Relaxed structures: GaSb/Al0.4375Ga0.5625Sb on Al0.25Ga0.75Sb(001)

Each layer is strained to the substrate's lattice, and an alloy is one quasirandom cell.

Bulk Al0.4375Ga0.5625Sb, strained in its (001) plane (7 Al, 9 Ga and 16 Sb atoms), relaxed in r2SCAN+rVV10:
32
Lattice="8.6592 0 0 0 8.6592 0 0 0 12.2928" pbc="T T T"
Ga 4.335 4.335 0.778
Al 8.655 4.335 0.774
Ga 4.335 8.654 0.779
Al 8.655 8.654 0.774
Sb 6.486 -0.001 2.321
Sb 2.175 4.34 2.306
Sb 6.484 4.33 2.318
Sb 2.174 8.649 2.31
Al 2.172 2.168 3.845
Ga 6.486 2.168 3.847
Ga 2.173 6.491 3.845
Ga 6.487 6.491 3.846
Sb 4.34 2.166 5.389
Sb 8.649 2.173 5.374
Sb -0.001 6.486 5.363
Sb 4.33 6.494 5.378
Ga 4.335 4.335 6.906
Ga 8.654 4.335 6.905
Ga 4.335 8.654 6.907
Al 8.655 8.655 6.907
Sb 2.175 0 8.439
Sb 2.167 4.33 8.431
Sb 6.492 4.339 8.442
Sb 6.484 8.649 8.45
Al 2.171 2.167 9.984
Al 6.488 2.166 9.987
Al 2.17 6.493 9.981
Ga 6.486 6.492 9.983
Sb 0 2.165 11.525
Sb 4.33 2.167 11.545
Sb 4.339 6.492 11.533
Sb 8.649 6.494 11.513

A superlattice of the two layers (10 Al, 38 Ga and 48 Sb atoms), relaxed in r2SCAN:
96
Lattice="8.6592 0 0 0 8.6592 0 0 0 36.7268" pbc="T T T"
Ga 8.657 4.331 0.748
Ga 8.657 8.658 0.749
Ga 4.332 4.331 0.755
Ga 4.332 8.658 0.755
Sb 2.164 0 2.275
Sb 2.164 4.33 2.276
Sb 6.496 4.333 2.28
Sb 6.496 8.656 2.279
Ga 2.165 2.165 3.802
Ga 6.496 2.165 3.802
Ga 2.165 6.495 3.803
Ga 6.496 6.495 3.806
Sb 0.001 2.165 5.33
Sb 4.33 2.165 5.328
Sb 0.001 6.495 5.331
Sb 4.33 6.495 5.33
Ga 0.001 0.001 6.856
Ga 4.33 0.001 6.855
Ga 0.001 4.33 6.856
Ga 4.33 4.33 6.855
Sb 2.166 0.001 8.382
Sb 6.495 0 8.381
Sb 2.166 4.33 8.382
Sb 6.495 4.33 8.381
Ga 2.165 2.165 9.907
Ga 6.496 2.165 9.907
Ga 2.165 6.495 9.907
Ga 6.496 6.495 9.907
Sb 0.001 2.165 11.434
Sb 4.33 2.165 11.432
Sb 0.001 6.495 11.434
Sb 4.33 6.495 11.432
Ga 0.001 0 12.96
Ga 4.33 0.001 12.957
Ga 0.001 4.33 12.96
Ga 4.33 4.33 12.958
Sb 2.168 0.001 14.483
Sb 6.493 0.001 14.481
Sb 2.168 4.329 14.483
Sb 6.493 4.329 14.482
Ga 2.169 2.165 16.008
Ga 6.491 2.165 16.008
Ga 2.169 6.495 16.007
Ga 6.491 6.495 16.003
Sb 0 2.164 17.53
Sb 4.33 2.164 17.541
Sb 4.333 6.495 17.537
Sb 8.656 6.495 17.524
Ga 4.332 4.333 19.065
Al 8.657 4.333 19.066
Ga 4.332 8.656 19.069
Al 8.657 8.656 19.068
Sb 6.486 0 20.61
Sb 2.176 4.336 20.597
Sb 6.483 4.329 20.604
Sb 2.173 8.652 20.603
Al 2.171 2.168 22.137
Ga 6.484 2.168 22.139
Ga 2.173 6.491 22.134
Ga 6.485 6.491 22.136
Sb 4.338 2.165 23.68
Sb 8.648 2.171 23.665
Sb -0.001 6.487 23.654
Sb 4.329 6.494 23.669
Ga 4.334 4.333 25.198
Ga 8.654 4.334 25.195
Ga 4.334 8.655 25.199
Al 8.653 8.655 25.198
Sb 2.173 0 26.73
Sb 2.166 4.329 26.722
Sb 6.492 4.337 26.733
Sb 6.484 8.649 26.741
Al 2.171 2.166 28.273
Al 6.487 2.165 28.277
Al 2.169 6.493 28.269
Ga 6.484 6.491 28.272
Sb 0 2.165 29.812
Sb 4.329 2.167 29.831
Sb 4.337 6.492 29.819
Sb 8.648 6.494 29.799
Ga 4.335 4.335 31.358
Al 8.655 4.335 31.35
Ga 4.335 8.654 31.356
Al 8.655 8.654 31.35
Sb 6.487 0 32.897
Sb 2.172 4.34 32.884
Sb 6.487 4.33 32.896
Sb 2.172 8.648 32.884
Al 2.171 2.165 34.419
Ga 6.487 2.166 34.426
Ga 2.172 6.494 34.423
Ga 6.487 6.494 34.425
Sb 8.652 2.165 35.95
Sb 0 6.494 35.944
Sb 4.335 2.165 35.961
Sb 4.329 6.495 35.956
